Relaxed structures: Im-3m Li(110) on P63/mmc MnAs(10-10)

10 cells of Li(110) on 4 of MnAs(10-10), with [001] along [1-21-3]; the film is strained by +2.1% and −2.4% in the plane and +0.8% along its normal. The learned potential PET-MAD placed the film on the substrate, for up to three pairs of terminations. DFT then relaxed up to 6 Å on each side of the interface, with the rest of the substrate held and the rest of the film rigid, and the same atoms of each slab alone.

The interface (As32Li50Mn32), relaxed in r2SCAN+rVV10:
114
Lattice="3.736 5.6858 0 -11.208 5.6858 0 0 0 38.4" pbc="T T F"
As 0 1.421 7.638
As -7.472 7.107 7.638
As -3.736 7.107 7.638
As 0 7.107 7.638
Mn -5.604 2.843 8.716
Mn -1.868 2.843 8.716
Mn 1.868 2.843 8.716
Mn -9.34 5.686 8.716
Mn -5.604 5.686 8.716
Mn -1.868 5.686 8.716
Mn 1.868 5.686 8.716
Mn -5.604 8.529 8.716
As -7.472 4.264 9.795
As -3.736 4.264 9.795
As 0 4.264 9.795
As -7.472 9.95 9.795
As -1.868 1.421 10.873
As -9.34 7.107 10.873
As -5.604 7.107 10.873
As -1.868 7.107 10.873
Mn 0 0 11.952
Mn -3.736 2.843 11.952
Mn 0 2.843 11.952
Mn -7.472 5.686 11.952
Mn -3.736 5.686 11.952
Mn 0 5.686 11.952
Mn -7.472 8.529 11.952
Mn -3.736 8.529 11.952
As -5.604 4.264 13.03
As -1.868 4.264 13.03
As 1.868 4.264 13.03
As -5.604 9.95 13.03
As 0 1.421 14.109
As -7.472 7.107 14.109
As -3.736 7.107 14.109
As 0 7.107 14.109
Mn -5.603 2.843 15.175
Mn -1.865 2.84 15.177
Mn 1.866 2.839 15.179
Mn -9.343 5.689 15.182
Mn -5.603 5.691 15.18
Mn -1.87 5.689 15.177
Mn 1.867 5.685 15.174
Mn -5.601 8.526 15.182
As -7.467 4.272 16.201
As -3.733 4.268 16.206
As -0.003 4.26 16.207
As -7.476 9.943 16.2
As -1.867 1.405 17.336
As -1.868 7.122 17.338
As -9.328 7.099 17.353
As -5.614 7.118 17.354
Mn -3.709 2.869 18.329
Mn 0.001 2.858 18.328
Mn -3.735 5.671 18.325
Mn -0.027 5.657 18.334
Mn -3.746 8.561 18.333
Mn -7.458 11.342 18.328
Mn -7.439 5.655 18.361
Mn -7.504 8.562 18.361
As -5.605 9.953 19.511
As 1.789 4.246 19.636
As -5.52 4.277 19.629
As -1.869 4.265 19.682
Li -1.817 1.278 19.962
Li -1.925 7.24 19.982
Li -9.197 6.983 20.164
Li -5.733 7.246 20.156
Li -7.497 3.835 21.141
Li -7.441 10.465 21.139
Li -0.034 2.915 21.182
Li -3.671 2.982 21.181
Li -0.044 5.523 21.192
Li -3.734 5.591 21.171
Li -7.406 7.072 23.204
Li -2.17 1.372 23.447
Li 2.397 4.136 23.518
Li -5.995 4.33 23.497
Li -1.428 7.11 23.474
Li 0.748 1.309 23.59
Li -4.355 7.204 23.589
Li -5.567 9.936 23.551
Li -0.406 4.234 23.819
Li -3.147 4.261 23.767
Li -4.067 2.724 26.026
Li -1.078 2.724 26.026
Li -8.177 5.567 26.026
Li -5.188 5.567 26.026
Li -2.199 5.567 26.026
Li 0.79 5.567 26.026
Li -9.297 8.41 26.026
Li -6.309 8.41 26.026
Li -3.32 8.41 26.026
Li -7.429 11.253 26.026
Li -2.007 1.306 28.459
Li -6.116 4.149 28.459
Li -3.128 4.149 28.459
Li -0.139 4.149 28.459
Li -10.226 6.992 28.459
Li -7.237 6.992 28.459
Li -4.248 6.992 28.459
Li -1.26 6.992 28.459
Li -8.358 9.835 28.459
Li -5.369 9.835 28.459
Li -4.075 2.741 30.837
Li -1.087 2.741 30.837
Li -8.185 5.584 30.837
Li -5.196 5.584 30.837
Li -2.208 5.584 30.837
Li 0.781 5.584 30.837
Li -9.306 8.427 30.837
Li -6.317 8.427 30.837
Li -3.328 8.427 30.837
Li -7.438 11.27 30.837

The strained slab of Im-3m Li(110) alone (Li50), relaxed in r2SCAN+rVV10:
50
Lattice="3.736 5.6858 0 -11.208 5.6858 0 0 0 23.04" pbc="T T F"
Li -4.057 2.744 6.712
Li -1.068 2.744 6.712
Li -8.166 5.587 6.712
Li -5.178 5.587 6.712
Li -2.189 5.587 6.712
Li 0.8 5.587 6.712
Li -9.287 8.429 6.712
Li -6.298 8.429 6.712
Li -3.31 8.429 6.712
Li -7.419 11.272 6.712
Li -1.989 1.31 9.089
Li -6.099 4.153 9.089
Li -3.11 4.153 9.089
Li -0.121 4.153 9.089
Li -10.208 6.996 9.089
Li -7.22 6.996 9.089
Li -4.231 6.996 9.089
Li -1.242 6.996 9.089
Li -8.34 9.838 9.089
Li -5.352 9.838 9.089
Li -4.047 2.725 11.517
Li -1.058 2.725 11.517
Li -8.156 5.568 11.517
Li -5.168 5.568 11.517
Li -2.179 5.568 11.517
Li 0.81 5.568 11.517
Li -9.277 8.411 11.517
Li -6.288 8.411 11.517
Li -3.3 8.411 11.517
Li -7.409 11.254 11.517
Li -1.987 1.307 13.949
Li -6.096 4.15 13.949
Li -3.107 4.15 13.949
Li -0.119 4.15 13.949
Li -10.206 6.993 13.949
Li -7.217 6.993 13.949
Li -4.228 6.993 13.949
Li -1.239 6.993 13.949
Li -8.338 9.836 13.949
Li -5.349 9.836 13.949
Li -4.055 2.742 16.328
Li -1.067 2.742 16.328
Li -8.165 5.585 16.328
Li -5.176 5.585 16.328
Li -2.187 5.585 16.328
Li 0.802 5.585 16.328
Li -9.286 8.428 16.328
Li -6.297 8.428 16.328
Li -3.308 8.428 16.328
Li -7.418 11.271 16.328
